Relaxed structures from a DFT study of the reaction Si-O + HF → Si-F + H-O of one molecule with one Si-O bond in densified amorphous SiO2

They can include metastable forms, forms that only their symmetry keeps from distorting, and reference structures, such as a clean host or a free molecule. Many lattices were held, and may come from another functional. Learned potentials proposed many of the starting structures, and made any amorphous part.

A cell of the film after the reaction (1 F, 1 H, 80 O and 40 Si atoms), relaxed in r2SCAN+rVV10:
122
Lattice="11.391 0.0781 -0.3964 0.078 11.807 0.0343 -0.3978 0.0346 11.3801" pbc="T T T"
Si 10.974 3.94 -0.228
Si 6.988 1.042 -0.101
F 2.827 1.26 0.039
O 11.202 2.361 0.14
Si 6.651 3.999 0.227
O 7.76 5.18 0.187
O 3.062 8.912 0.158
O 7.393 2.556 0.318
Si 2.462 4.994 0.278
Si 10.613 10.597 0.372
Si 4.261 0.793 0.531
Si 4.503 9.507 0.626
O 0.812 10.232 0.683
O 4.195 11.059 0.922
O 9.83 9.361 1.049
O 3.072 3.755 1.125
O 10.403 4.626 1.132
O 7.149 11.759 1.142
O 10.154 0.13 1.162
O 2.525 6.331 1.183
Si 10.785 1.572 1.498
O 5.666 4.14 1.503
O 4.634 1.752 1.78
Si 4.359 3.334 2.008
O 5.08 8.828 1.968
O 8.701 7.389 2.333
O 9.745 2.464 2.367
Si 9.791 4.084 2.531
Si 9.214 8.914 2.475
O 6.254 6.53 2.621
O 0.754 1.263 2.714
Si 2.378 6.77 2.728
Si 7.13 11.297 2.692
O 8.342 4.76 2.77
O 1.234 7.904 2.815
O 7.992 9.921 2.864
Si 7.799 6.254 3.063
Si 5.278 7.735 3.131
O 3.027 0.258 3.303
O 5.625 11.103 3.282
O 3.778 7.224 3.398
O 0.961 10.472 3.376
O 7.738 0.713 3.465
O 4.05 3.656 3.549
Si 1.449 0.151 3.631
O 2.018 5.465 3.597
O 10.413 8.928 3.581
O 10.731 4.461 3.789
Si 0.636 8.973 3.882
Si 4.292 11.349 4.161
Si 2.932 4.418 4.438
O 5.971 8.255 4.525
O 7.878 6.453 4.67
O 3.598 9.983 4.724
O 1.772 3.403 4.912
Si 7.987 0.737 5.049
O 1.154 0.436 5.172
O 1.388 8.677 5.297
O 9.472 0.21 5.362
O 4.565 0.439 5.431
Si 0.274 3.826 5.38
O 11.03 2.539 5.584
O 3.724 5.14 5.633
Si 6.894 7.376 5.567
O 7.659 2.181 5.698
O 7.092 11.434 5.771
Si 2.705 9.365 5.932
O 10.194 7.123 6.305
Si 0.638 1.261 6.442
O 5.926 6.418 6.421
O 0.43 4.985 6.51
O 7.837 8.307 6.512
O 5.783 3.784 6.556
O 10.113 9.755 6.588
Si 5.735 11.793 6.578
Si 4.949 5.164 6.683
O 3.712 8.369 6.752
Si 9.988 11.345 6.807
Si 6.766 2.596 6.998
Si 10.729 5.782 7.046
Si 9.398 8.362 6.98
O 2.194 10.454 7.038
O 1.89 1.95 7.185
O 9.535 4.706 7.289
O 5.291 10.451 7.316
O -0.087 0.221 7.477
O 5.935 1.276 7.488
Si 4.584 9.118 7.906
O 8.884 11.646 7.955
O 7.72 3.062 8.213
O 4.323 5.273 8.16
Si 8.675 4.296 8.592
O 9.566 8.215 8.601
Si 2.373 10.665 8.644
O 5.657 8.193 8.654
Si 2.21 1.885 8.763
O -0.126 6.167 8.911
O 2.73 0.357 8.992
O 7.779 5.597 9.017
O 3.576 9.661 9.039
O 3.372 2.949 9.092
O 7.368 9.988 9.417
Si 8.396 11.221 9.431
O 0.813 2.224 9.5
Si 3.993 4.391 9.458
Si 10.548 7.297 9.538
O 1.166 10.146 9.577
O 9.59 3.935 9.875
Si 6.407 8.821 9.955
O 7.59 0.662 10.099
O 9.721 10.8 10.235
O 5.367 4.116 10.263
O 2.969 5.269 10.349
H 0.622 1.904 10.392
Si 7.974 6.264 10.493
O 9.569 6.591 10.633
O 7.189 7.642 10.69
O 0.307 7.991 10.739
O 5.026 1.05 10.803
Si 1.184 9.326 10.985
O 5.333 9.426 10.979
O 0.563 4.654 11.223

A cell of the film with the gas or its products, at a minimum along the reaction's path (1 F, 1 H, 80 O and 40 Si atoms), relaxed in r2SCAN+rVV10:
122
Lattice="11.6422 0.1301 0.0149 0.13 11.452 -0.1312 0.0149 -0.1336 11.8548" pbc="T T T"
O 8.404 1.801 -0.001
Si 2.791 4.282 0.021
O 7.084 8.719 -0.012
Si 9.247 6.005 0.13
H 5.698 6.863 0.072
O 0.295 7.175 0.201
Si 2.78 1.474 0.301
Si 11.338 3.621 0.293
O 7.693 5.661 0.361
O 10.273 11.369 0.467
O 4.03 0.502 0.601
O 3.173 5.684 0.764
Si 5.665 11.482 0.76
O 3.22 2.946 0.854
Si 6.756 4.457 0.927
Si 3.583 7.234 1.024
O 1.488 0.931 1.094
O 5.196 7.481 1.339
Si 7.856 1.893 1.514
O 9.712 6.798 1.473
Si 6.345 8.655 1.451
O 6.426 1.146 1.643
Si 11.295 7.072 1.706
O 5.659 10.114 1.659
O 7.73 3.465 1.763
O 11.214 3.316 1.884
O 5.71 4.81 2.131
Si 10.082 11.469 2.065
O 0.306 5.625 2.35
O 2.88 7.818 2.357
O 2.273 10.335 2.394
Si 1.311 0.247 2.531
O 8.994 1.301 2.491
O 7.301 8.171 2.642
O 11.54 11.521 2.724
O 11.485 8.227 2.805
O 9.342 10.236 2.796
Si 11.379 4.422 3.072
Si 2.744 9.114 3.33
O 1.819 1.277 3.67
Si 5.867 4.385 3.71
O 9.99 4.642 3.864
O 0.948 3.793 3.999
O 4.116 9.593 4.041
O 5.78 2.79 4.054
O 7.318 4.835 4.247
Si 7.658 7.962 4.209
Si 0.125 8.271 4.39
Si 9.364 10.216 4.433
O 4.631 5.112 4.45
O 8.84 6.885 4.467
O 1.649 8.812 4.482
O 11.008 2.059 4.585
Si 0.944 2.298 4.577
Si 8.787 5.277 4.737
O 5.409 0.291 4.899
O 8.077 9.373 4.872
O 10.711 9.487 4.946
O 6.374 7.504 5.032
O 9.12 0.262 5.149
Si 5.46 1.861 5.339
O 11.651 7.062 5.328
Si 4.533 10.567 5.27
O 2.215 5.592 5.461
Si 10.225 1.274 5.746
Si 3.787 5.757 5.652
O 3.991 7.368 5.771
O 3.227 11.303 5.907
O 4.031 2.283 5.963
O 1.526 2.185 6.061
Si 5.415 7.983 6.23
O 8.927 4.848 6.304
Si 1.026 6.205 6.359
O 5.276 9.593 6.356
O 11.36 0.416 6.497
Si 2.836 1.381 6.559
O 6.47 2.065 6.573
O 9.554 2.325 6.742
O 0.382 4.953 7.143
O 4.262 5.165 7.088
Si 9.112 3.707 7.453
O 1.542 7.24 7.492
O 5.874 7.212 7.593
O 0.688 9.655 7.611
O 9.833 10.59 7.847
Si 11.408 11.083 7.763
O 2.712 1.32 8.152
Si 6.782 2.079 8.165
O 7.814 3.316 8.324
Si 4.967 6.024 8.278
O 7.422 0.619 8.465
Si 1.282 8.472 8.503
O 10.159 4.152 8.592
Si 0.085 4.394 8.635
Si 8.647 11.019 8.879
O 0.322 0.479 9.004
O 0.946 3.082 9.011
O 5.777 4.935 9.127
Si 1.52 1.574 9.219
O 5.559 2.39 9.213
O 3.873 6.771 9.203
O 2.643 8.985 9.228
O 7.831 9.731 9.476
O 0.163 8.113 9.638
O 0.321 5.552 9.746
O 9.485 0.319 10.041
Si 3.816 8.173 10.005
O 5.239 8.964 9.964
Si 5.25 3.746 10.094
O 3.67 4.011 10.477
Si 11.358 6.975 10.54
O 2.29 1.395 10.628
Si 6.642 9.527 10.563
O 9.73 6.803 10.718
F 5.59 6.343 11.052
O 6.371 11.002 11.19
Si 9.82 1 11.416
O 11.006 2.109 11.353
O 6.046 3.632 11.515
O 3.309 7.965 11.54
O 1.179 3.958 11.746
O 10.167 4.533 11.802

A cell of the film with the gas or its products, at a minimum along the reaction's path (1 F, 1 H, 80 O and 40 Si atoms), relaxed in r2SCAN+rVV10:
122
Lattice="11.6422 0.1301 0.0149 0.13 11.452 -0.1312 0.0149 -0.1336 11.8548" pbc="T T T"
O 8.379 1.824 -0.004
Si 2.747 4.271 0.013
O 10.096 4.609 -0.039
O 7.173 8.76 -0.003
Si 9.237 5.969 0.136
O 7.629 5.687 0.246
O 0.272 7.154 0.233
Si 2.784 1.457 0.311
Si 11.308 3.59 0.313
O 10.217 11.361 0.467
O 4.045 0.498 0.596
O 3.162 5.687 0.699
O 3.198 2.945 0.849
Si 5.676 11.451 0.764
Si 6.698 4.513 0.963
Si 3.607 7.23 0.982
O 1.496 0.918 1.113
O 5.218 7.414 1.128
Si 6.323 8.585 1.381
Si 7.827 1.912 1.512
O 9.684 6.723 1.502
O 5.628 10.052 1.617
O 6.418 1.13 1.666
O 7.695 3.497 1.737
Si 11.269 7.034 1.729
O 11.189 3.296 1.905
Si 10.047 11.479 2.067
O 5.725 4.883 2.218
O 0.31 5.598 2.363
O 2.954 7.783 2.364
O 2.237 10.293 2.383
Si 1.293 0.217 2.537
O 8.974 1.327 2.487
O 7.23 8.107 2.625
O 11.513 11.521 2.711
O 11.442 8.191 2.824
O 9.317 10.242 2.798
Si 11.381 4.399 3.091
Si 2.745 9.082 3.317
O 1.796 1.229 3.698
Si 5.879 4.387 3.777
O 10.001 4.644 3.888
O 5.771 2.779 4.046
O 0.956 3.762 4.002
O 4.093 9.598 4.045
Si 7.617 7.946 4.188
O 7.341 4.784 4.316
Si 0.113 8.247 4.402
Si 9.344 10.199 4.433
O 8.814 6.882 4.455
O 1.641 8.775 4.464
O 10.985 2.055 4.596
Si 0.928 2.269 4.591
O 4.665 5.074 4.583
Si 8.805 5.283 4.764
O 8.045 9.36 4.842
O 5.387 0.293 4.903
O 10.69 9.463 4.949
O 6.346 7.493 5.039
O 9.104 0.244 5.158
Si 5.435 1.862 5.335
O 11.668 7.04 5.348
Si 4.509 10.569 5.271
O 2.23 5.522 5.555
Si 10.199 1.268 5.756
Si 3.797 5.732 5.761
O 3.963 7.35 5.804
O 4.002 2.291 5.95
O 3.209 11.304 5.921
O 1.501 2.173 6.08
Si 5.388 7.988 6.231
O 8.981 4.884 6.334
Si 1.023 6.178 6.397
O 5.254 9.596 6.353
O 11.347 0.415 6.497
Si 2.822 1.382 6.568
O 6.43 2.084 6.578
O 9.518 2.324 6.745
O 0.341 4.946 7.176
O 4.271 5.2 7.23
Si 9.111 3.718 7.463
O 1.545 7.216 7.529
O 5.846 7.254 7.607
O 0.64 9.623 7.611
O 9.808 10.619 7.833
Si 11.392 11.076 7.76
O 2.72 1.329 8.164
Si 6.761 2.126 8.162
O 7.77 3.385 8.294
Si 5.002 6.092 8.387
O 7.417 0.681 8.472
Si 1.268 8.465 8.514
O 10.148 4.106 8.632
Si 0.07 4.37 8.666
Si 8.627 11.055 8.867
O 0.33 0.457 8.998
O 0.94 3.063 9.033
Si 1.521 1.557 9.229
O 5.546 2.444 9.223
O 2.635 9.011 9.204
O 5.768 5.029 9.326
O 3.956 6.815 9.382
O 7.81 9.771 9.438
O 0.176 8.098 9.672
O 0.315 5.531 9.773
F 7.166 7.103 9.807
O 9.476 0.338 10.031
Si 5.186 3.754 10.134
Si 3.786 8.266 10.07
O 5.2 9.054 10.066
O 3.591 3.98 10.448
O 2.282 1.365 10.641
H 7.169 6.555 10.576
Si 11.363 6.959 10.566
Si 6.676 9.531 10.572
O 9.74 6.774 10.745
O 6.429 11.018 11.209
Si 9.786 0.997 11.421
O 10.996 2.08 11.371
O 5.912 3.694 11.597
O 3.21 8.032 11.572
O 1.136 3.947 11.765

A cell of the film after the reaction (1 F, 1 H, 80 O and 40 Si atoms), relaxed in r2SCAN+rVV10:
122
Lattice="11.6422 0.1301 0.0149 0.13 11.452 -0.1312 0.0149 -0.1336 11.8548" pbc="T T T"
O 7.031 8.696 -0.056
O 8.363 1.871 -0.009
Si 2.682 4.256 -0.017
Si 9.207 5.984 0.061
Si 2.778 1.445 0.248
O 0.25 7.177 0.155
Si 11.262 3.578 0.257
O 7.629 5.697 0.251
O 10.142 11.355 0.454
O 4.045 0.493 0.57
O 3.168 2.927 0.806
O 2.841 5.652 0.782
Si 3.711 7.061 0.837
Si 5.558 0.063 0.879
Si 6.696 4.54 0.901
O 1.486 0.867 1.012
O 9.678 6.76 1.411
Si 7.824 1.961 1.509
Si 6.467 8.718 1.475
O 6.404 1.201 1.641
Si 11.263 7.048 1.654
O 5.742 10.151 1.655
O 7.645 3.533 1.763
O 5.282 7.566 1.752
O 11.156 3.295 1.853
H 5.623 6.697 2.104
Si 10.039 11.504 2.057
O 5.767 5.006 2.206
O 2.95 7.737 2.186
O 0.268 5.601 2.295
O 2.253 10.268 2.314
Si 1.311 0.189 2.454
O 8.966 1.354 2.48
O 7.487 8.249 2.625
O 11.527 11.53 2.645
O 11.434 8.194 2.765
O 9.331 10.278 2.823
Si 11.381 4.398 3.032
Si 2.797 9.008 3.17
O 1.828 1.232 3.584
Si 5.925 4.394 3.761
O 0.986 3.767 3.911
O 10.024 4.613 3.882
O 4.136 9.553 3.933
O 5.803 2.788 4.008
Si 7.747 7.984 4.211
O 7.374 4.806 4.309
Si 0.179 8.233 4.327
O 1.725 8.694 4.353
O 11.034 2.046 4.542
Si 0.975 2.27 4.492
O 4.693 5.082 4.532
O 8.895 6.875 4.456
Si 9.44 10.22 4.452
O 5.416 0.279 4.819
Si 8.849 5.278 4.759
O 8.179 9.355 4.938
O 10.814 9.497 4.905
O 6.408 7.525 4.955
O 9.165 0.264 5.162
Si 4.534 10.536 5.159
Si 5.47 1.84 5.287
O 11.713 7.033 5.287
O 2.281 5.513 5.559
Si 10.259 1.301 5.732
Si 3.849 5.719 5.741
O 4.042 7.331 5.799
O 3.229 11.271 5.803
O 4.043 2.252 5.919
O 1.555 2.17 5.976
Si 5.467 7.986 6.188
O 8.998 4.905 6.334
O 5.293 9.592 6.266
Si 1.053 6.19 6.36
O 11.388 0.457 6.507
Si 2.839 1.337 6.485
O 6.466 2.067 6.532
O 9.559 2.361 6.697
O 0.352 4.964 7.136
O 4.384 5.167 7.18
Si 9.135 3.726 7.447
O 1.56 7.246 7.481
O 5.964 7.25 7.567
O 0.653 9.652 7.59
O 9.803 10.643 7.808
Si 11.393 11.095 7.753
O 2.689 1.246 8.075
Si 6.752 2.141 8.13
O 7.792 3.374 8.264
Si 5.062 6.103 8.334
O 7.372 0.675 8.467
Si 1.264 8.478 8.485
O 10.177 4.102 8.613
Si 0.099 4.371 8.623
Si 8.607 11.057 8.837
O 0.981 3.059 8.947
O 0.308 0.466 9.011
Si 1.532 1.543 9.171
O 5.532 2.527 9.162
O 3.947 6.868 9.209
O 2.604 9.017 9.233
O 5.827 5.11 9.344
O 7.821 9.753 9.436
O 0.131 8.098 9.594
O 0.333 5.535 9.728
O 5.242 9.068 9.892
O 9.427 0.34 10.018
Si 3.827 8.271 9.997
Si 5.204 3.823 10.129
O 3.606 4.039 10.453
Si 11.338 6.958 10.497
Si 6.642 9.563 10.537
O 2.332 1.365 10.562
O 9.709 6.768 10.648
O 6.427 11.032 11.195
O 10.958 2.058 11.335
Si 9.742 0.996 11.405
O 5.948 3.621 11.573
O 3.432 8.07 11.556
O 1.091 3.859 11.658
O 10.085 4.484 11.757
F 4.947 6.148 11.773

A cell of the film with the gas or its products, at a minimum along the reaction's path (1 F, 1 H, 80 O and 40 Si atoms), relaxed in r2SCAN+rVV10:
122
Lattice="11.6422 0.1301 0.0149 0.13 11.452 -0.1312 0.0149 -0.1336 11.8548" pbc="T T T"
O 8.35 1.739 0
Si 2.763 4.257 0.001
O 10.126 4.631 -0.032
Si 9.241 5.984 0.121
O 0.287 7.167 0.184
Si 2.812 1.399 0.331
Si 11.323 3.585 0.292
O 7.667 5.676 0.32
O 10.296 11.375 0.487
O 3.14 5.66 0.736
O 3.238 2.917 0.807
Si 5.609 11.364 0.836
O 3.916 0.316 0.861
Si 6.738 4.517 0.965
Si 3.61 7.203 0.958
O 1.466 0.968 1.128
O 5.221 7.343 1.093
Si 6.357 8.485 1.306
Si 7.793 1.842 1.515
O 9.717 6.77 1.463
O 5.694 9.944 1.641
O 6.364 1.09 1.667
O 7.662 3.427 1.723
Si 11.304 7.042 1.687
O 11.24 3.275 1.883
Si 10.082 11.477 2.077
O 5.742 4.878 2.198
O 0.346 5.592 2.291
O 2.971 7.815 2.319
O 2.195 10.307 2.408
O 8.941 1.274 2.494
Si 1.299 0.258 2.552
O 7.274 8.022 2.554
O 11.504 8.177 2.801
O 9.396 10.191 2.762
O 11.39 0.133 2.899
Si 11.432 4.402 3.045
Si 2.756 9.092 3.298
O 1.839 1.265 3.703
Si 5.917 4.408 3.761
O 10.031 4.652 3.796
O 5.761 2.808 4.023
O 1.003 3.807 3.99
O 4.111 9.605 4.02
Si 7.657 7.94 4.125
O 7.391 4.784 4.293
O 8.865 6.893 4.401
Si 0.16 8.208 4.383
Si 9.405 10.171 4.397
O 1.687 8.737 4.467
O 11.035 2.119 4.602
Si 0.983 2.316 4.595
O 4.728 5.139 4.561
Si 8.866 5.296 4.701
O 5.401 0.321 4.834
O 8.074 9.363 4.768
O 10.726 9.411 4.944
O 6.407 7.508 5.027
O 9.179 0.23 5.09
Si 4.541 10.593 5.225
Si 5.476 1.874 5.31
O 0.087 6.849 5.288
O 2.346 5.541 5.616
Si 10.233 1.283 5.712
Si 3.911 5.773 5.783
O 4.058 7.391 5.88
O 3.244 11.316 5.891
O 4.084 2.284 6.024
O 1.573 2.215 6.078
Si 5.493 8.053 6.235
O 9.12 4.921 6.263
O 5.337 9.659 6.307
Si 1.087 6.181 6.393
O 11.38 0.452 6.479
O 6.554 2.075 6.486
Si 2.865 1.382 6.58
O 9.506 2.322 6.691
O 0.442 4.933 7.177
O 4.5 5.227 7.21
Si 9.195 3.752 7.387
O 1.528 7.277 7.499
O 5.987 7.379 7.646
O 0.542 9.649 7.614
Si 11.342 11.133 7.747
O 9.727 10.76 7.766
Si 6.801 2.282 8.072
O 2.725 1.267 8.169
O 7.814 3.536 8.181
Si 5.084 6.221 8.365
Si 1.21 8.503 8.499
O 7.407 0.864 8.586
O 10.233 4.063 8.576
Si 0.146 4.351 8.657
Si 8.573 11.139 8.859
O 0.296 0.489 8.995
O 5.538 2.789 8.966
O 1.022 3.056 9.053
Si 1.542 1.523 9.247
O 3.875 6.901 9.185
O 2.551 9.076 9.226
O 7.713 9.844 9.37
O 5.848 5.324 9.469
O 0.117 8.094 9.633
O 0.336 5.525 9.759
Si 3.73 8.283 10.008
O 5.169 9.03 9.982
O 9.482 0.237 10.076
Si 5.217 3.95 10.061
O 3.63 4.098 10.436
Si 11.351 6.948 10.533
Si 6.615 9.543 10.532
O 2.285 1.274 10.659
O 9.725 6.759 10.699
F 4.936 1.61 11.035
O 10.958 2.095 11.337
O 6.35 10.952 11.269
Si 9.792 0.972 11.428
H 5.434 2.268 11.543
O 5.966 3.72 11.54
O 3.224 7.968 11.515
O 1.16 3.912 11.731
O 7.14 8.519 11.713

A cell of the film after the reaction (1 F, 1 H, 80 O and 40 Si atoms), relaxed in r2SCAN+rVV10:
122
Lattice="11.6422 0.1301 0.0149 0.13 11.452 -0.1312 0.0149 -0.1336 11.8548" pbc="T T T"
O 10.12 4.661 -0.013
O 8.378 2.076 0.073
Si 2.846 1.457 0.236
Si 9.238 6.015 0.151
O 0.314 7.098 0.187
Si 11.315 3.604 0.268
O 7.67 5.74 0.413
O 10.061 11.438 0.362
O 5.479 4.405 0.476
O 3.079 5.738 0.485
O 4.111 0.53 0.588
O 3.245 2.983 0.714
H 4.94 3.67 0.826
Si 5.741 11.494 0.776
Si 3.574 7.242 0.889
O 1.567 0.896 1.027
O 5.184 7.409 1.069
Si 6.313 8.562 1.297
Si 6.739 4.82 1.373
O 9.739 6.793 1.486
Si 7.823 2.03 1.586
O 5.678 10.056 1.558
O 6.45 1.169 1.705
Si 11.331 7.014 1.697
O 11.249 3.271 1.857
O 7.61 3.574 1.959
Si 10.025 11.515 1.98
O 0.334 5.566 2.346
O 2.912 7.707 2.3
O 2.259 10.238 2.346
Si 1.328 0.172 2.435
O 8.991 1.369 2.497
O 11.532 11.505 2.524
O 7.203 8.092 2.561
O 9.337 10.256 2.722
O 6.115 5.369 2.775
O 11.538 8.174 2.781
Si 11.428 4.353 3.063
Si 2.76 9.007 3.263
O 1.845 1.173 3.598
O 5.658 2.822 3.885
O 10.055 4.559 3.885
O 1.007 3.709 3.971
O 4.145 9.446 3.975
Si 6.022 4.411 4.09
Si 7.613 7.86 4.113
O 8.763 6.733 4.318
Si 0.164 8.205 4.366
Si 9.38 10.15 4.352
O 11.062 1.945 4.519
Si 0.993 2.198 4.519
O 1.695 8.72 4.454
O 5.367 0.2 4.66
O 7.481 4.454 4.765
Si 8.913 5.199 4.836
O 8.113 9.259 4.754
O 10.734 9.429 4.878
O 4.81 4.976 4.97
O 9.147 0.178 5.126
Si 5.451 1.766 5.102
O 6.408 7.414 5.074
Si 4.571 10.462 5.161
O 11.687 6.99 5.305
O 2.277 5.506 5.591
Si 10.241 1.221 5.694
O 3.271 11.179 5.834
O 4.103 2.131 5.917
O 4.028 7.33 5.948
O 1.594 2.081 5.993
Si 3.812 5.719 5.965
O 6.644 1.966 6.159
Si 5.487 7.938 6.289
O 5.372 9.56 6.277
O 9.278 4.984 6.409
Si 1.017 6.133 6.384
O 11.362 0.4 6.51
Si 2.885 1.251 6.5
O 9.576 2.341 6.619
O 0.351 4.889 7.159
Si 9.192 3.7 7.41
O 4.157 5.245 7.482
O 1.515 7.185 7.51
O 0.606 9.601 7.612
O 5.944 7.202 7.695
Si 6.742 2.13 7.76
Si 11.379 11.068 7.772
O 9.794 10.66 7.881
O 7.747 3.373 8.049
O 2.694 1.168 8.087
O 7.305 0.692 8.272
O 5.314 2.577 8.414
Si 5.073 6.08 8.538
Si 1.259 8.439 8.49
Si 0.089 4.299 8.645
O 10.183 3.957 8.656
Si 8.541 11.159 8.792
O 0.306 0.428 9.033
O 1.012 3.015 8.969
O 2.652 8.972 9.132
Si 1.543 1.493 9.177
O 5.84 4.945 9.416
O 7.771 9.845 9.38
O 4.126 6.861 9.574
Si 5.09 3.523 9.735
O 0.296 5.487 9.731
O 0.191 8.064 9.662
O 9.246 0.601 9.956
O 5.179 9.217 10.015
Si 3.807 8.355 10.082
O 3.576 3.912 10.256
Si 11.361 6.918 10.536
Si 6.665 9.635 10.544
O 2.362 1.325 10.562
O 9.73 6.779 10.719
F 5.766 2.506 10.767
O 6.529 11.097 11.233
O 10.969 2.115 11.31
Si 9.673 1.136 11.371
O 3.201 8.182 11.578
O 1.148 3.908 11.663
Si 2.765 4.153 11.68
O 7.13 8.584 11.721

A cell of the film after the reaction (1 F, 1 H, 80 O and 40 Si atoms), relaxed in r2SCAN+rVV10:
122
Lattice="11.6234 0.0906 0.259 0.0904 11.5433 0.0613 0.2577 0.0602 11.6599" pbc="T T T"
Si 0.778 8.502 0.144
O 4.288 7.014 0.574
O 5.444 4.209 0.687
O 8.491 1.199 1.106
O 1.126 3.513 1.06
O 9.718 5.842 1.145
O 6.961 9.295 1.232
F 5.765 1.847 1.419
O 0.714 7.743 1.548
Si 2.964 11.536 1.664
O 1.756 1.117 1.844
Si 5.039 3.192 1.876
O 3.462 3.055 2.059
H 5.073 0.304 2.161
Si 1.889 2.673 2.21
O 9.692 3.327 2.156
Si 4.237 6.956 2.198
O 2.268 10.171 2.176
Si 9.174 1.823 2.428
Si 9.231 4.879 2.365
O 7.63 4.971 2.431
O 4.183 0.203 2.517
O 2.79 6.248 2.491
O 9.178 9.821 2.609
Si 7.532 9.7 2.693
O 10.339 0.725 2.786
Si 1.436 7.072 2.834
O 4.234 8.479 2.786
O 5.416 6.181 2.976
O 5.627 3.624 3.312
O 6.973 11.118 3.334
Si 2.958 9.316 3.353
Si 6.429 5.024 3.501
Si 10.086 10.821 3.538
O 0.422 6.136 3.597
O 8.093 1.843 3.668
O 1.257 2.881 3.683
O 6.999 8.554 3.71
O 9.697 5.368 3.824
O 1.874 8.239 3.844
O 11.392 10.203 4.229
Si 7.661 0.465 4.435
O 3.256 10.298 4.562
Si 10.729 6.182 4.747
O 9.101 11.169 4.78
O 0.998 0.534 4.987
O 7.02 5.143 4.998
Si 0.998 2.148 5.116
O 10.069 7.6 5.208
Si 6.481 8.71 5.235
Si 0.336 10.686 5.39
O 5.57 10.003 5.538
O 4.234 0.836 5.743
O 5.66 7.411 5.724
Si 4.178 10.782 5.772
O 7.024 0.617 5.901
O 11.23 2.74 6.032
O 2.202 2.538 6.111
O 11.097 5.371 6.085
O 7.833 8.877 6.1
O 1.155 9.49 6.074
Si 7.759 5.045 6.448
O 4.648 3.31 6.474
O 8.94 3.93 6.495
O 3.219 7.877 6.529
Si 9.066 7.901 6.465
Si 3.644 2.05 6.63
Si 10.541 4.011 6.759
O 10.852 11.119 6.762
O 8.435 6.465 6.896
Si 4.669 7.352 7.013
Si 2.334 9.109 7.074
O 3.373 10.363 7.131
O 4.382 5.825 7.375
Si 7.177 0.267 7.488
Si 5.067 4.399 7.597
O 6.659 4.641 7.55
O 9.841 8.743 7.611
Si 10.059 10.337 7.924
O 8.67 11.161 8.022
O 6.146 10.784 8.126
O 3.499 1.58 8.191
O 6.905 1.727 8.154
O 5.344 8.255 8.188
O 10.905 4.108 8.335
O 0.892 6.081 8.549
O 1.704 8.655 8.489
O 4.474 3.813 8.985
Si 5.624 9.584 9.089
Si 1.659 7.274 9.339
O 10.93 10.372 9.277
Si 3.968 2.367 9.529
Si 11.448 5.122 9.478
Si 6.797 2.053 9.739
O 4.219 10.072 9.72
O 3.211 7.005 9.755
O 1.62 11.133 10.038
O 7.026 3.594 10.113
O 5.275 1.658 10.207
O 10.175 5.867 10.162
O 6.731 9.233 10.25
O 0.661 4.198 10.323
O 5.464 5.781 10.282
O 8.006 1.229 10.364
O 2.772 2.609 10.589
Si 11.652 10.95 10.6
O 0.736 7.453 10.661
Si 2.987 10.455 10.671
Si 4.044 6.241 10.919
O 10.65 0.692 10.985
Si 6.514 4.804 11.036
Si 1.95 3.873 11.228
O 8.882 7.937 11.307
O 8.833 10.522 11.302
Si 9.059 0.552 11.352
O 3.017 5.077 11.371
O 7.828 5.619 11.396
Si 9.252 6.355 11.401
O 2.521 9.102 11.433
Si 7.889 9.224 11.401
O 3.585 11.487 11.759
O 11.628 9.888 11.855
